Relaxed point defects in La6PtBr10 (P-1)

Each is one defect in a periodic cell, named by the atoms that it adds and removes. Nearby atoms may have rearranged, and its site needn't be the most stable one. Unless it was free, the lattice is the bulk crystal's, which may come from another functional.

One interstitial Pt atom (Br30La18Pt4, charge +2), loosely relaxed in r2SCAN+rVV10:
52
Lattice="5.0696 9.465 -0.9814 6.4199 -4.5419 7.8796 11.9685 -4.915 -7.3799" pbc="T T T"
Pt 11.965 -4.891 -7.295
La 15.985 3.104 -6.289
La 14.308 -4.338 -5.491
Br 13.565 -1.409 -5.354
Br 18.533 2.789 -4.729
Br 10.509 2.886 -4.552
Br 9.368 -4.006 -4.157
Br 14.501 1.728 -3.959
Br 17.952 -0.925 -3.863
Br 10.458 -0.842 -3.376
Br 11.263 6.071 -3.096
Br 13.868 -3.406 -2.44
La 17.025 1.489 -2.253
La 20.888 -0.608 -2.178
La 13.374 -0.427 -2.207
La 9 1.542 -2.179
La 6.246 6.793 -2.012
La 5.53 -0.463 -1.948
La 16.693 -2.781 -1.493
Br 7.974 4.25 -1.438
La 8.968 -2.532 -1.13
Br 18.412 -5.321 -0.806
Br 11.754 1.819 -0.785
Br 10.748 -5.258 -0.612
Pt 18.233 -0.737 -0.565
Br 3.848 1.823 -0.566
Pt 15.577 0.038 -0.306
Pt 7.779 -0.034 -0.146
Br 14.638 -7.39 0.15
Br 12.77 5.207 0.132
Br 20.049 -2.439 0.231
Br 11.695 -1.763 0.222
Br 4.965 5.293 0.226
Br 3.816 -1.786 0.444
La 14.416 2.625 0.626
La 6.615 2.538 0.791
Br 15.498 -4.132 0.981
La 17.193 -6.727 1.59
La 14.402 -1.474 1.655
La 10.002 0.479 1.68
La 17.89 0.704 1.77
La 6.553 -1.632 1.873
Br 9.274 3.383 1.92
Br 12.022 -5.909 2.76
Br 13.008 0.907 2.83
Br 5.182 0.739 3.078
Br 9.042 -1.748 3.58
Br 14.047 4.028 3.75
Br 12.886 -2.747 4.09
Br 4.993 -2.966 4.324
Br 9.992 1.471 4.764
La 7.486 -3.132 5.938

One interstitial Pt atom (Br30La18Pt4, charge +4), loosely relaxed in r2SCAN+rVV10:
52
Lattice="5.0696 9.465 -0.9814 6.4199 -4.5419 7.8796 11.9685 -4.915 -7.3799" pbc="T T T"
La 15.746 2.995 -6.517
La 14.165 -4.337 -5.356
Br 13.272 -1.449 -5.281
Br 14.411 5.366 -5.203
Br 18.101 2.922 -4.629
Br 10.369 2.805 -4.537
Br 14.239 1.736 -4.002
Br 18.081 -0.654 -3.579
Br 10.174 -0.928 -3.297
Br 11.302 6.034 -3.213
Br 13.894 -3.38 -2.302
La 13.158 -0.501 -2.302
La 16.672 1.549 -2.211
La 5.42 -0.51 -2.049
La 8.912 1.469 -1.957
La 6.47 6.746 -1.816
La 16.854 -2.865 -1.735
Br 7.931 4.149 -1.261
La 8.893 -2.694 -1.019
Br 19.457 1.686 -0.879
Br 18.537 -5.349 -0.68
Br 11.678 1.753 -0.674
Br 3.839 1.785 -0.636
Br 10.559 -5.236 -0.487
Pt 23.338 -0.056 -0.523
Pt 15.534 0.003 -0.375
Pt 7.738 -0.039 -0.106
Br 19.432 -1.875 -0.035
Br 11.611 -1.765 0.242
Br 12.529 5.288 0.202
Br 4.924 5.221 0.384
Br 3.957 -1.782 0.474
Br 15.526 -4.261 0.73
La 14.274 2.661 0.75
La 6.443 2.585 1.086
La 14.442 -1.603 1.445
La 17 -6.835 1.466
La 17.883 0.431 1.585
Br 9.552 3.441 1.879
La 6.558 -1.284 1.997
La 10.062 0.479 1.952
Br 11.984 -6.139 2.73
Br 13.134 0.723 2.845
Pt 4.767 1.004 2.823
Br 9.207 -1.977 3.503
Br 7.511 1.179 3.703
Br 13.987 3.918 3.754
Br 13.024 -2.964 4.012
Br 4.961 -2.823 4.323
La 9.114 4.131 4.855
Br 10.407 1.328 4.962
La 7.507 -3.145 5.942

One interstitial Pt atom (Br30La18Pt4, charge -2), loosely relaxed in r2SCAN+rVV10:
52
Lattice="5.0696 9.465 -0.9814 6.4199 -4.5419 7.8796 11.9685 -4.915 -7.3799" pbc="T T T"
Pt 12.052 -4.891 -7.17
La 10.946 -2.374 -6.294
La 15.782 3.066 -6.181
La 14.361 -4.549 -5.349
Br 13.786 -1.571 -5.293
Br 10.653 2.841 -4.617
Br 18.203 2.957 -4.432
Br 9.239 -3.982 -4.116
Br 14.188 1.714 -3.868
Br 10.56 -0.905 -3.373
Br 18.433 -0.77 -3.399
Br 11.121 6.102 -3.251
La 5.522 -0.393 -2.27
La 16.816 1.508 -2.303
Br 14.192 -3.462 -2.224
La 9.124 1.515 -2.227
La 13.432 -0.601 -2.123
Br 4.599 2.687 -1.921
Br 7.909 4.157 -1.721
La 6.342 7.006 -1.733
La 16.941 -2.525 -1.293
La 8.868 -2.534 -1.18
Br 19.654 1.874 -0.877
Br 11.764 1.739 -0.753
Br 10.561 -5.257 -0.663
Br 18.681 -5.277 -0.657
Pt 7.744 -0.044 -0.309
Pt 15.647 0.011 -0.315
Br 12.654 5.245 0.061
Br 19.55 -1.75 0.173
Pt 4.545 0.378 0.168
Br 11.626 -1.827 0.281
Br 4.919 5.309 0.493
Br 8.446 6.846 0.454
La 6.433 2.492 0.585
La 14.382 2.531 0.669
Br 15.7 -4.181 0.976
La 17.879 0.59 1.482
La 9.863 0.476 1.596
La 6.221 -1.553 1.699
La 14.481 -1.481 1.665
Br 9.205 3.342 1.818
Br 12.022 -6.015 2.536
Br 12.857 0.805 2.773
Br 8.741 -1.56 3.401
Br 5.453 0.907 3.358
Br 13.99 3.982 3.632
Br 13.307 -3.145 3.721
Br 5.669 -3.08 4.384
Br 10.073 1.63 4.895
La 9.427 4.509 5.219
La 8.193 -2.985 6.281

One interstitial Pt atom (Br30La18Pt4, charge -4), loosely relaxed in r2SCAN+rVV10:
52
Lattice="5.0696 9.465 -0.9814 6.4199 -4.5419 7.8796 11.9685 -4.915 -7.3799" pbc="T T T"
Pt 17.094 4.46 -8.237
La 15.931 2.986 -6.158
Br 12.941 -1.404 -5.472
La 14.367 -4.211 -5.386
Br 14.252 5.369 -5.186
Br 18.568 2.811 -4.724
Br 10.443 2.76 -4.62
Br 15.7 -1.094 -4.115
Br 13.938 1.979 -3.876
Br 18.773 -0.669 -3.548
Br 10.299 -0.937 -3.272
Br 11.259 5.95 -3.038
La 16.715 1.324 -2.587
Br 13.716 -3.502 -2.376
La 13.366 -0.538 -2.233
La 8.997 1.513 -2.093
La 16.782 -2.755 -1.831
La 5.569 -0.575 -1.822
La 6.404 6.89 -1.793
Br 7.986 4.196 -1.332
Br 19.48 1.652 -1.052
La 8.881 -2.598 -1.024
Br 18.369 -5.43 -0.892
Br 11.744 1.72 -0.707
Br 10.773 -5.376 -0.637
Br 3.953 1.856 -0.55
Pt 15.566 -0.067 -0.394
Pt 7.817 -0.096 -0.139
Br 19.586 -2.037 0.083
Br 11.622 -1.892 0.279
Br 12.833 5.17 0.317
Br 5.049 5.255 0.381
Br 3.893 -1.777 0.588
La 14.497 2.413 0.613
Br 15.477 -4.33 0.755
La 6.571 2.334 1.177
La 17.852 0.278 1.255
La 16.992 -7.115 1.377
La 14.389 -1.695 1.571
La 9.979 0.378 1.743
Br 9.556 3.269 1.944
La 6.542 -1.398 2.118
Br 12.149 -6.272 2.754
Br 13.074 0.747 2.84
Pt 5.533 0.848 3.221
Br 9.274 -1.916 3.566
Br 14.19 3.916 3.774
Br 12.905 -2.949 4.096
Br 5.123 -3.102 4.317
Br 10.217 1.25 4.948
La 9.427 4.101 5.179
La 7.673 -3.132 5.924

One interstitial Pt atom (Br30La18Pt4, charge +1, atomic moments summing to 0.4 μB), loosely relaxed in r2SCAN+rVV10:
52
Lattice="5.0696 9.465 -0.9814 6.4199 -4.5419 7.8796 11.9685 -4.915 -7.3799" pbc="T T T"
Pt 11.968 -4.901 -7.311
La 15.969 3.095 -6.236
La 14.271 -4.336 -5.532
Br 13.604 -1.398 -5.351
Br 18.554 2.768 -4.73
Br 10.518 2.873 -4.55
Br 9.317 -4.014 -4.135
Br 17.989 -0.938 -3.855
Br 14.459 1.743 -3.908
Br 10.467 -0.855 -3.373
Br 11.255 6.068 -3.101
Br 13.827 -3.419 -2.434
La 17.047 1.479 -2.269
La 13.376 -0.444 -2.191
La 9.008 1.536 -2.182
La 20.951 -0.596 -2.13
La 6.215 6.858 -1.985
La 5.526 -0.47 -1.948
La 16.658 -2.763 -1.48
Br 7.955 4.243 -1.443
La 8.972 -2.535 -1.135
Br 18.394 -5.31 -0.825
Br 11.758 1.821 -0.783
Br 10.753 -5.263 -0.615
Pt 18.243 -0.727 -0.586
Br 3.873 1.832 -0.597
Pt 15.562 0.037 -0.308
Pt 7.775 -0.036 -0.154
Br 14.658 -7.386 0.136
Br 12.769 5.218 0.134
Br 11.68 -1.764 0.246
Br 4.958 5.284 0.242
Br 20.035 -2.442 0.258
Br 3.822 -1.789 0.439
La 14.432 2.608 0.629
La 6.609 2.537 0.792
Br 15.508 -4.137 1.003
La 17.242 -6.801 1.579
La 14.393 -1.479 1.674
La 9.998 0.501 1.662
La 17.862 0.692 1.737
La 6.549 -1.608 1.882
Br 9.28 3.394 1.909
Br 12.046 -5.905 2.753
Br 12.989 0.911 2.836
Br 5.149 0.752 3.077
Br 9.076 -1.741 3.533
Br 14.069 4.03 3.731
Br 12.872 -2.743 4.107
Br 5.006 -2.966 4.305
Br 9.977 1.469 4.765
La 7.515 -3.101 5.895

One interstitial Pt atom (Br30La18Pt4, charge -3, atomic moments summing to 0.4 μB), relaxed in r2SCAN+rVV10:
52
Lattice="5.0696 9.465 -0.9814 6.4199 -4.5419 7.8796 11.9685 -4.915 -7.3799" pbc="T T T"
Pt 12.049 -4.854 -7.144
La 10.945 -2.368 -6.279
La 15.797 3.042 -6.202
La 14.401 -4.503 -5.35
Br 13.752 -1.527 -5.197
Br 10.686 2.807 -4.632
Br 18.079 3.153 -4.34
Br 9.261 -4 -4.104
Br 14.182 1.739 -3.845
Br 10.539 -0.892 -3.357
Br 18.451 -0.743 -3.396
Br 11.138 6.048 -3.287
La 5.498 -0.46 -2.319
La 16.817 1.504 -2.311
Br 14.24 -3.427 -2.194
La 9.11 1.536 -2.22
La 13.424 -0.59 -2.109
Br 7.909 4.19 -1.702
La 6.606 7.164 -1.641
La 16.971 -2.519 -1.301
La 8.866 -2.541 -1.189
Br 19.673 1.859 -0.888
Br 11.757 1.743 -0.747
Br 10.536 -5.263 -0.619
Br 18.73 -5.274 -0.619
Pt 7.719 -0.06 -0.355
Pt 15.665 0.012 -0.32
Pt 4.312 0.286 0.047
Br 12.612 5.262 0.044
Br 19.573 -1.755 0.155
Br 11.624 -1.843 0.281
La 6.321 2.426 0.547
Br 4.965 5.307 0.479
La 14.377 2.524 0.681
Br 8.342 6.771 0.806
Br 15.723 -4.186 0.961
La 17.905 0.575 1.472
La 6.089 -1.551 1.599
La 9.818 0.447 1.585
La 14.515 -1.484 1.661
Br 9.125 3.28 1.819
Br 12.054 -6.032 2.505
Br 12.862 0.766 2.718
Br 8.625 -1.503 3.392
Br 5.509 0.903 3.372
Br 13.95 4.009 3.497
Br 13.349 -3.189 3.69
Br 5.681 -3.059 4.399
Br 10.289 1.663 4.898
La 9.493 4.482 5.216
Br 11.039 -1.906 5.854
La 8.217 -3.005 6.273

One interstitial Br atom (Br31La18Pt3, charge +1), relaxed in r2SCAN+rVV10:
52
Lattice="5.0696 9.465 -0.9814 6.4199 -4.5419 7.8796 11.9685 -4.915 -7.3799" pbc="T T T"
La 15.73 2.958 -6.367
La 14.016 -4.35 -5.614
Br 13.379 -1.441 -5.301
Br 14.374 5.39 -5.149
Br 18.312 2.877 -4.755
Br 10.464 2.821 -4.463
Br 14.193 1.789 -3.903
Br 18.308 -0.784 -3.53
Br 10.336 -0.902 -3.292
Br 11.316 6.061 -3.214
La 16.811 1.543 -2.391
Br 13.921 -3.424 -2.295
La 13.347 -0.518 -2.13
La 5.484 -0.517 -2.036
La 9.039 1.484 -1.998
La 6.414 6.972 -1.816
La 16.746 -2.572 -1.413
Br 7.951 4.173 -1.28
La 9.007 -2.709 -1.154
Br 19.557 1.745 -0.976
Br 18.485 -5.268 -0.758
Br 10.696 -5.236 -0.566
Br 3.98 1.838 -0.643
Br 11.761 1.769 -0.638
Pt 15.62 -0.026 -0.349
Pt 7.826 -0.025 -0.168
Br 19.474 -1.847 0.027
Br 12.652 5.289 0.09
Br 11.665 -1.802 0.293
Br 4.004 -1.743 0.478
Br 4.995 5.197 0.467
La 14.49 2.496 0.69
Br 15.532 -4.251 0.918
La 6.697 2.641 1.072
La 17.124 -6.946 1.421
La 17.857 0.456 1.447
La 14.424 -1.615 1.669
La 6.713 -1.361 1.873
La 10.192 0.503 1.892
Br 9.614 3.463 1.89
Br 12.134 -6.055 2.719
Br 13.126 0.795 2.915
Br 4.694 1.059 2.9
Br 9.447 -2.057 3.295
Br 7.72 0.958 3.459
Br 14.11 3.987 3.705
Br 13.005 -2.886 4.156
Br 5.118 -2.755 4.17
Br 10.372 1.419 5.027
La 9.324 4.322 5.013
La 7.671 -2.963 5.781
Pt 11.433 4.921 6.832

One interstitial Br atom (Br31La18Pt3, charge -1), loosely relaxed in r2SCAN+rVV10:
52
Lattice="5.0696 9.465 -0.9814 6.4199 -4.5419 7.8796 11.9685 -4.915 -7.3799" pbc="T T T"
La 15.738 2.93 -6.408
La 14.008 -4.324 -5.649
Br 13.317 -1.442 -5.313
Br 14.342 5.354 -5.217
Br 18.258 2.964 -4.729
Br 10.561 2.863 -4.574
Br 14.201 1.727 -3.979
Br 18.251 -0.681 -3.562
Br 10.346 -0.934 -3.301
Br 11.293 6.16 -3.195
La 16.773 1.605 -2.383
Br 13.899 -3.396 -2.279
La 13.32 -0.497 -2.121
La 9.1 1.558 -2.115
La 6.499 6.974 -1.852
La 5.566 -0.393 -1.778
La 16.745 -2.522 -1.448
Br 8.057 4.232 -1.324
La 8.885 -2.486 -0.984
Br 19.55 1.708 -1.018
Br 18.468 -5.32 -0.778
Br 11.797 1.833 -0.696
Br 10.494 -5.224 -0.643
Br 3.874 1.914 -0.58
Pt 15.605 -0.003 -0.368
Pt 7.829 0.061 -0.07
Br 19.452 -1.878 0.012
Br 11.67 -1.788 0.319
Br 12.605 5.365 0.281
Br 5.114 5.237 0.443
Br 3.978 -1.72 0.646
La 14.482 2.536 0.703
Br 15.562 -4.224 0.901
La 6.781 2.574 1.043
La 17.085 -7.005 1.395
La 17.859 0.506 1.398
La 14.431 -1.578 1.67
La 10.069 0.511 1.794
Br 9.684 3.5 1.903
La 6.677 -1.277 2.172
Br 12.157 -6.048 2.592
Br 13.136 0.831 2.882
Br 4.666 1.11 2.945
Br 9.442 -1.957 3.45
Br 7.713 1.167 3.638
Br 14.244 4.009 3.727
Br 13.005 -2.877 4.122
Br 4.9 -2.779 4.317
Br 10.498 1.328 5.032
La 9.3 4.164 4.987
La 7.58 -3.056 5.738
Pt 11.414 4.873 6.814

La in place of one Pt atom (Br30La19Pt2, charge +1), loosely relaxed in r2SCAN+rVV10:
51
Lattice="5.0696 9.465 -0.9814 6.4199 -4.5419 7.8796 11.9685 -4.915 -7.3799" pbc="T T T"
La 15.889 3.06 -6.44
La 14.376 -4.103 -5.319
Br 13.502 -1.269 -5.265
Br 18.439 2.911 -4.803
Br 10.582 2.824 -4.585
Br 9.391 -4.021 -4.252
Br 14.416 1.874 -4.004
Br 18.324 -0.811 -3.541
Br 10.481 -0.898 -3.322
Br 11.302 6.038 -3.209
La 16.924 1.626 -2.354
Br 14.089 -3.339 -2.313
La 9.022 1.489 -2.216
La 13.425 -0.393 -2.127
La 5.52 -0.509 -1.977
Br 8.053 4.228 -1.4
La 16.852 -2.462 -1.287
La 8.947 -2.557 -1.154
La 5.709 9.117 -1.039
Br 19.666 1.817 -0.917
Br 18.511 -5.231 -0.76
Br 11.745 1.82 -0.744
Br 10.716 -5.187 -0.578
Br 3.922 1.838 -0.579
Pt 15.667 0.063 -0.315
Pt 7.758 -0.031 -0.17
Br 19.549 -1.771 0.111
Br 12.702 5.207 0.107
Br 11.692 -1.781 0.256
Br 4.824 5.144 0.331
Br 3.663 -1.673 0.46
La 14.486 2.591 0.683
La 6.679 2.527 0.833
Br 15.562 -4.218 0.967
La 17.296 -6.931 1.469
La 17.9 0.561 1.501
La 9.983 0.454 1.629
La 14.436 -1.548 1.696
La 6.481 -1.604 1.826
Br 9.412 3.4 1.906
Br 12.125 -5.983 2.74
Br 12.914 0.825 2.817
Br 5.287 0.905 3.141
Br 9.065 -1.849 3.422
Br 14.041 3.919 3.831
Br 12.842 -2.745 4.135
Br 4.977 -2.831 4.265
Br 9.61 1.354 4.775
La 9.243 4.37 5.088
La 12.382 1.843 5.741
La 7.567 -2.978 5.795

La in place of one Pt atom (Br30La19Pt2, charge -1), loosely relaxed in r2SCAN+rVV10:
51
Lattice="5.0696 9.465 -0.9814 6.4199 -4.5419 7.8796 11.9685 -4.915 -7.3799" pbc="T T T"
La 10.985 -2.387 -6.355
La 15.903 3.113 -6.404
La 14.445 -4.009 -5.486
Br 13.577 -1.155 -5.279
Br 18.53 2.904 -4.827
Br 10.548 2.823 -4.573
Br 9.303 -3.945 -4.227
Br 14.405 1.955 -3.936
Br 18.323 -0.812 -3.543
Br 10.505 -0.86 -3.325
Br 11.251 6.032 -3.206
Br 14.113 -3.293 -2.366
La 16.978 1.65 -2.367
La 13.456 -0.372 -2.158
La 9.015 1.505 -2.165
La 5.525 -0.493 -1.991
Br 7.966 4.217 -1.415
La 16.868 -2.463 -1.293
La 8.923 -2.544 -1.181
Br 19.691 1.822 -0.882
La 5.648 9.128 -0.912
Br 18.493 -5.291 -0.773
Br 3.993 1.919 -0.754
Br 11.751 1.807 -0.737
Br 10.736 -5.17 -0.563
Pt 15.687 0.081 -0.344
Pt 7.738 -0.062 -0.158
Br 12.697 5.187 0.073
Br 11.682 -1.78 0.231
Br 19.524 -1.804 0.185
Br 3.676 -1.657 0.403
Br 4.851 5.165 0.415
La 14.508 2.577 0.689
La 6.6 2.486 0.849
Br 15.563 -4.186 0.953
La 17.899 0.548 1.495
La 14.426 -1.513 1.658
La 9.933 0.416 1.658
La 6.44 -1.634 1.841
Br 9.374 3.36 1.869
Br 12.182 -5.986 2.715
Br 12.849 0.813 2.795
Br 5.315 0.857 3.238
Br 9.024 -1.917 3.435
Br 14.15 3.816 3.763
Br 12.891 -2.773 4.081
Br 4.978 -2.884 4.299
Br 9.513 1.31 4.753
La 9.255 4.317 5.157
La 12.274 1.934 5.748
La 7.57 -3.131 5.886

La in place of one Pt atom (Br30La19Pt2, charge -2, atomic moments summing to 0.4 μB), loosely relaxed in r2SCAN+rVV10:
51
Lattice="5.0696 9.465 -0.9814 6.4199 -4.5419 7.8796 11.9685 -4.915 -7.3799" pbc="T T T"
La 15.805 3.228 -6.47
La 11.077 -1.991 -6.277
La 14.139 -4.291 -5.74
Br 13.824 -1.287 -5.302
Br 18.407 2.978 -4.808
Br 10.511 2.809 -4.568
Br 9.266 -3.787 -4.235
Br 14.444 1.949 -3.976
Br 17.993 -0.76 -3.788
Br 10.574 -0.785 -3.305
Br 11.259 6.014 -3.192
Br 14.025 -3.28 -2.357
La 16.998 1.673 -2.328
La 13.51 -0.362 -2.179
La 9.031 1.548 -2.122
La 6.116 6.933 -2.014
La 5.563 -0.517 -1.918
La 16.853 -2.425 -1.398
Br 7.89 4.192 -1.374
La 8.932 -2.548 -1.146
Br 18.606 -5.159 -0.9
Br 19.746 1.608 -0.902
La 22.831 0.325 -0.786
Br 11.78 1.813 -0.729
Br 4.001 1.879 -0.625
Br 10.727 -5.156 -0.543
Pt 15.68 0.106 -0.328
Pt 7.784 -0.075 -0.139
Br 12.66 5.217 0.098
Br 11.687 -1.759 0.234
Br 19.381 -1.949 0.311
Br 4.988 5.399 0.324
Br 3.81 -1.792 0.446
La 14.505 2.579 0.696
Br 15.473 -4.21 0.874
La 6.689 2.447 0.981
La 17.906 0.506 1.488
La 14.409 -1.517 1.64
La 9.987 0.433 1.723
Br 9.513 3.384 1.868
La 6.562 -1.548 1.998
Br 12.18 -6.021 2.725
Br 12.989 0.868 2.835
Br 4.962 0.799 3.077
Br 9.23 -2.023 3.384
Br 14.167 3.969 3.735
Br 12.934 -2.824 4.096
Br 4.979 -2.985 4.499
Br 10.033 1.027 4.855
La 8.828 3.726 4.95
La 7.695 -3.014 5.856

La in place of one Br atom (Br29La19Pt3, charge +2), relaxed in r2SCAN+rVV10:
51
Lattice="5.0696 9.465 -0.9814 6.4199 -4.5419 7.8796 11.9685 -4.915 -7.3799" pbc="T T T"
Pt 11.972 -4.866 -7.331
La 15.909 3.103 -6.272
La 14.272 -4.345 -5.479
Br 13.53 -1.438 -5.317
Br 10.508 2.874 -4.602
Br 9.317 -3.987 -4.192
Br 14.191 1.808 -3.974
Br 18.291 -0.809 -3.621
Br 10.424 -0.82 -3.386
Br 11.307 6.054 -3.224
La 16.815 1.591 -2.455
Br 14.005 -3.508 -2.408
La 13.373 -0.51 -2.205
La 9.06 1.578 -2.152
La 5.596 -0.498 -2.023
La 6.257 6.903 -1.972
La 16.794 -2.557 -1.331
La 8.965 -2.56 -1.17
Br 7.991 4.317 -1.187
Br 19.567 1.83 -0.958
Br 18.5 -5.252 -0.744
Br 11.765 1.782 -0.725
Br 10.695 -5.212 -0.641
Br 3.937 1.802 -0.579
Pt 15.648 0.028 -0.407
Pt 7.824 -0.029 -0.149
Br 12.718 5.207 0.111
Br 11.691 -1.811 0.233
Br 19.478 -1.826 0.156
Br 3.907 -1.719 0.399
Br 4.902 5.245 0.374
La 14.485 2.584 0.64
Br 15.479 -4.184 0.914
La 6.6 2.418 0.897
La 17.89 0.546 1.45
La 17.186 -6.807 1.54
La 7.64 5.924 1.542
La 14.398 -1.485 1.665
La 10.077 0.432 1.67
La 6.606 -1.602 1.894
Br 9.466 3.416 1.99
Br 12.15 -5.984 2.681
Br 13.023 0.915 2.876
Br 5.223 0.82 3.16
Br 9.149 -1.778 3.508
Br 14.117 4.064 3.699
Br 12.919 -2.691 4.163
Br 4.942 -2.746 4.356
Br 9.917 1.442 4.9
La 9.176 4.349 5.168
La 7.61 -3.031 5.902

La in place of one Br atom (Br29La19Pt3, charge +4, atomic moments summing to 1 μB), loosely relaxed in r2SCAN+rVV10:
51
Lattice="5.0696 9.465 -0.9814 6.4199 -4.5419 7.8796 11.9685 -4.915 -7.3799" pbc="T T T"
La 15.772 2.989 -6.396
La 14.215 -4.436 -5.427
Br 13.615 -1.437 -5.169
Br 10.523 2.973 -4.498
Br 18.059 2.972 -4.446
Br 9.461 -3.996 -4.094
Br 11.107 6.548 -3.696
Br 14.395 2.113 -3.615
Br 10.455 -0.603 -3.525
Br 18.283 -0.963 -3.425
Br 13.902 -3.473 -2.254
La 13.348 -0.498 -2.164
La 9.007 1.721 -2.111
La 16.919 1.365 -2.023
La 6.249 6.792 -1.969
La 5.38 -0.175 -1.728
La 8.763 -2.1 -1.497
La 11.028 -4.827 -1.309
La 16.842 -2.744 -1.304
Br 7.868 4.262 -1.323
Br 19.779 1.66 -0.879
Pt 5.095 9.404 -0.944
Br 18.677 -5.291 -0.69
Br 11.729 1.731 -0.657
Br 3.8 1.996 -0.349
Pt 15.612 -0.188 -0.23
Pt 7.718 0.15 -0.057
Br 11.582 -1.951 0.157
Br 19.468 -1.867 0.162
Br 5.004 5.291 0.421
Br 8.451 -4.378 0.451
Br 3.823 -1.809 0.526
La 14.335 2.388 0.808
Br 15.545 -4.326 0.921
La 6.649 2.615 1.04
La 17.305 -6.861 1.518
Br 12.031 -5.955 1.469
La 17.94 0.507 1.51
La 14.403 -1.664 1.682
La 10.017 0.44 1.732
La 6.6 -1.646 1.87
Br 9.471 3.403 1.956
Br 12.968 0.659 2.99
Br 5.159 0.739 3.163
Br 9.158 -1.963 3.422
Br 14.121 3.941 3.677
Br 13.041 -3.245 3.909
Br 5.071 -2.84 4.341
Br 9.898 1.37 4.912
La 9.238 4.3 5.029
La 7.635 -3.108 5.921

La in place of one Br atom (Br29La19Pt3, charge -2), loosely relaxed in r2SCAN+rVV10:
51
Lattice="5.0696 9.465 -0.9814 6.4199 -4.5419 7.8796 11.9685 -4.915 -7.3799" pbc="T T T"
La 15.954 3.025 -6.229
La 14.163 -4.516 -5.544
Br 13.542 -1.505 -5.254
Br 10.558 2.868 -4.587
Br 9.309 -4.007 -4.183
Br 14.184 1.781 -3.925
Br 18.276 -0.82 -3.598
Br 10.446 -0.799 -3.364
Br 11.313 6.054 -3.227
La 16.865 1.629 -2.486
Br 14.03 -3.504 -2.334
La 13.41 -0.534 -2.152
La 9.024 1.607 -2.144
La 5.564 -0.492 -1.963
La 6.217 6.972 -1.906
La 16.828 -2.505 -1.358
La 8.972 -2.484 -1.169
Br 7.958 4.323 -1.176
Br 19.579 1.845 -0.956
Br 18.555 -5.243 -0.785
Br 11.772 1.794 -0.734
Br 10.703 -5.199 -0.626
Br 3.941 1.801 -0.605
Pt 15.654 0.033 -0.366
Pt 7.821 -0.014 -0.175
Br 12.756 5.228 0.105
Br 19.475 -1.823 0.172
Br 11.685 -1.784 0.274
Br 3.919 -1.755 0.352
Br 4.847 5.167 0.369
Pt 18.332 -9.391 0.485
La 14.492 2.539 0.644
Br 15.569 -4.178 0.952
La 6.601 2.486 0.969
La 17.883 0.552 1.426
La 17.251 -6.911 1.495
La 7.519 6.009 1.588
La 14.425 -1.506 1.681
La 10.024 0.522 1.683
La 6.57 -1.566 1.883
Br 9.481 3.471 1.973
Br 12.162 -5.969 2.687
Br 13.003 0.886 2.866
Br 5.087 0.81 3.116
Br 9.2 -1.781 3.425
Br 14.138 4.044 3.622
Br 12.88 -2.688 4.167
Br 4.967 -2.755 4.334
Br 9.932 1.418 4.869
La 9.213 4.342 5.154
La 7.632 -3.036 5.815

La in place of one Br atom (Br29La19Pt3, charge -4), loosely relaxed in r2SCAN+rVV10:
51
Lattice="5.0696 9.465 -0.9814 6.4199 -4.5419 7.8796 11.9685 -4.915 -7.3799" pbc="T T T"
La 15.343 3.013 -6.642
La 14.153 -4.458 -5.48
Br 13.529 -1.51 -5.227
Br 17.959 2.883 -4.768
Br 10.553 2.666 -4.554
Br 9.31 -3.96 -4.103
Br 14.259 1.716 -3.901
Br 18.449 -0.891 -3.552
Br 10.473 -0.874 -3.33
Br 11.319 5.959 -3.063
Br 13.959 -3.506 -2.31
La 16.833 1.408 -2.31
La 9.021 1.5 -2.2
La 13.38 -0.544 -2.089
La 6.257 7.051 -1.957
La 5.584 -0.584 -1.858
Br 7.947 4.22 -1.504
La 16.773 -2.547 -1.257
La 8.98 -2.538 -1.126
Br 19.614 1.48 -0.893
Br 11.796 1.85 -0.757
La 19.653 -1.743 -0.73
Br 10.667 -5.29 -0.563
Br 18.778 -5.051 -0.635
Br 3.957 1.777 -0.584
Pt 15.494 -0.009 -0.242
Pt 7.828 0.012 -0.111
Pt 0.188 0.112 0.033
Br 4.941 5.268 0.249
Br 12.805 5.282 0.237
Br 11.646 -1.807 0.314
Br 3.899 -1.829 0.545
La 14.568 2.497 0.774
La 6.633 2.594 0.803
Br 15.392 -4.351 0.975
La 17.251 -6.953 1.444
La 17.896 0.278 1.501
La 10.103 0.605 1.616
Br 9.455 3.562 1.72
La 14.354 -1.59 1.778
La 6.661 -1.472 2.012
Br 12.273 -6.112 2.786
Br 13.002 0.888 2.959
Br 5.156 1.003 2.999
Br 9.336 -1.726 3.386
Br 12.808 -2.849 4.19
Br 4.856 -2.27 4.365
Br 9.198 -5.371 4.662
Br 9.943 1.462 4.717
La 9.627 4.536 4.778
La 7.64 -2.951 5.745

La in place of one Br atom (Br29La19Pt3, charge +1, atomic moments summing to 0.3 μB), loosely relaxed in r2SCAN+rVV10:
51
Lattice="5.0696 9.465 -0.9814 6.4199 -4.5419 7.8796 11.9685 -4.915 -7.3799" pbc="T T T"
Pt 11.958 -4.881 -7.317
La 15.865 3.056 -6.206
La 14.244 -4.369 -5.537
Br 13.552 -1.443 -5.299
Br 10.512 2.875 -4.593
Br 9.283 -3.99 -4.195
Br 14.16 1.805 -3.912
Br 18.315 -0.804 -3.601
Br 10.434 -0.818 -3.382
Br 11.306 6.062 -3.227
La 16.817 1.588 -2.454
Br 13.999 -3.539 -2.405
La 13.387 -0.536 -2.178
La 9.062 1.588 -2.148
La 5.608 -0.486 -2.015
La 6.237 6.929 -1.947
La 16.786 -2.543 -1.325
La 8.97 -2.545 -1.181
Br 7.984 4.321 -1.199
Br 19.577 1.821 -0.962
Br 18.515 -5.251 -0.771
Br 11.776 1.784 -0.737
Br 10.7 -5.215 -0.648
Br 3.948 1.815 -0.6
Pt 15.636 0.024 -0.393
Pt 7.839 -0.024 -0.148
Br 12.73 5.223 0.108
Br 11.682 -1.804 0.248
Br 19.478 -1.834 0.175
Br 3.945 -1.719 0.371
Br 4.847 5.201 0.39
La 14.481 2.567 0.642
Br 15.497 -4.194 0.93
La 6.606 2.438 0.897
La 17.869 0.544 1.433
La 17.223 -6.859 1.532
La 7.556 5.999 1.506
La 14.393 -1.512 1.678
La 10.085 0.479 1.668
La 6.625 -1.577 1.89
Br 9.454 3.455 1.981
Br 12.15 -5.974 2.677
Br 13.028 0.9 2.872
Br 5.192 0.835 3.129
Br 9.194 -1.784 3.459
Br 14.147 4.058 3.69
Br 12.906 -2.675 4.183
Br 4.925 -2.742 4.34
Br 9.916 1.425 4.888
La 9.235 4.334 5.214
La 7.63 -3.028 5.865
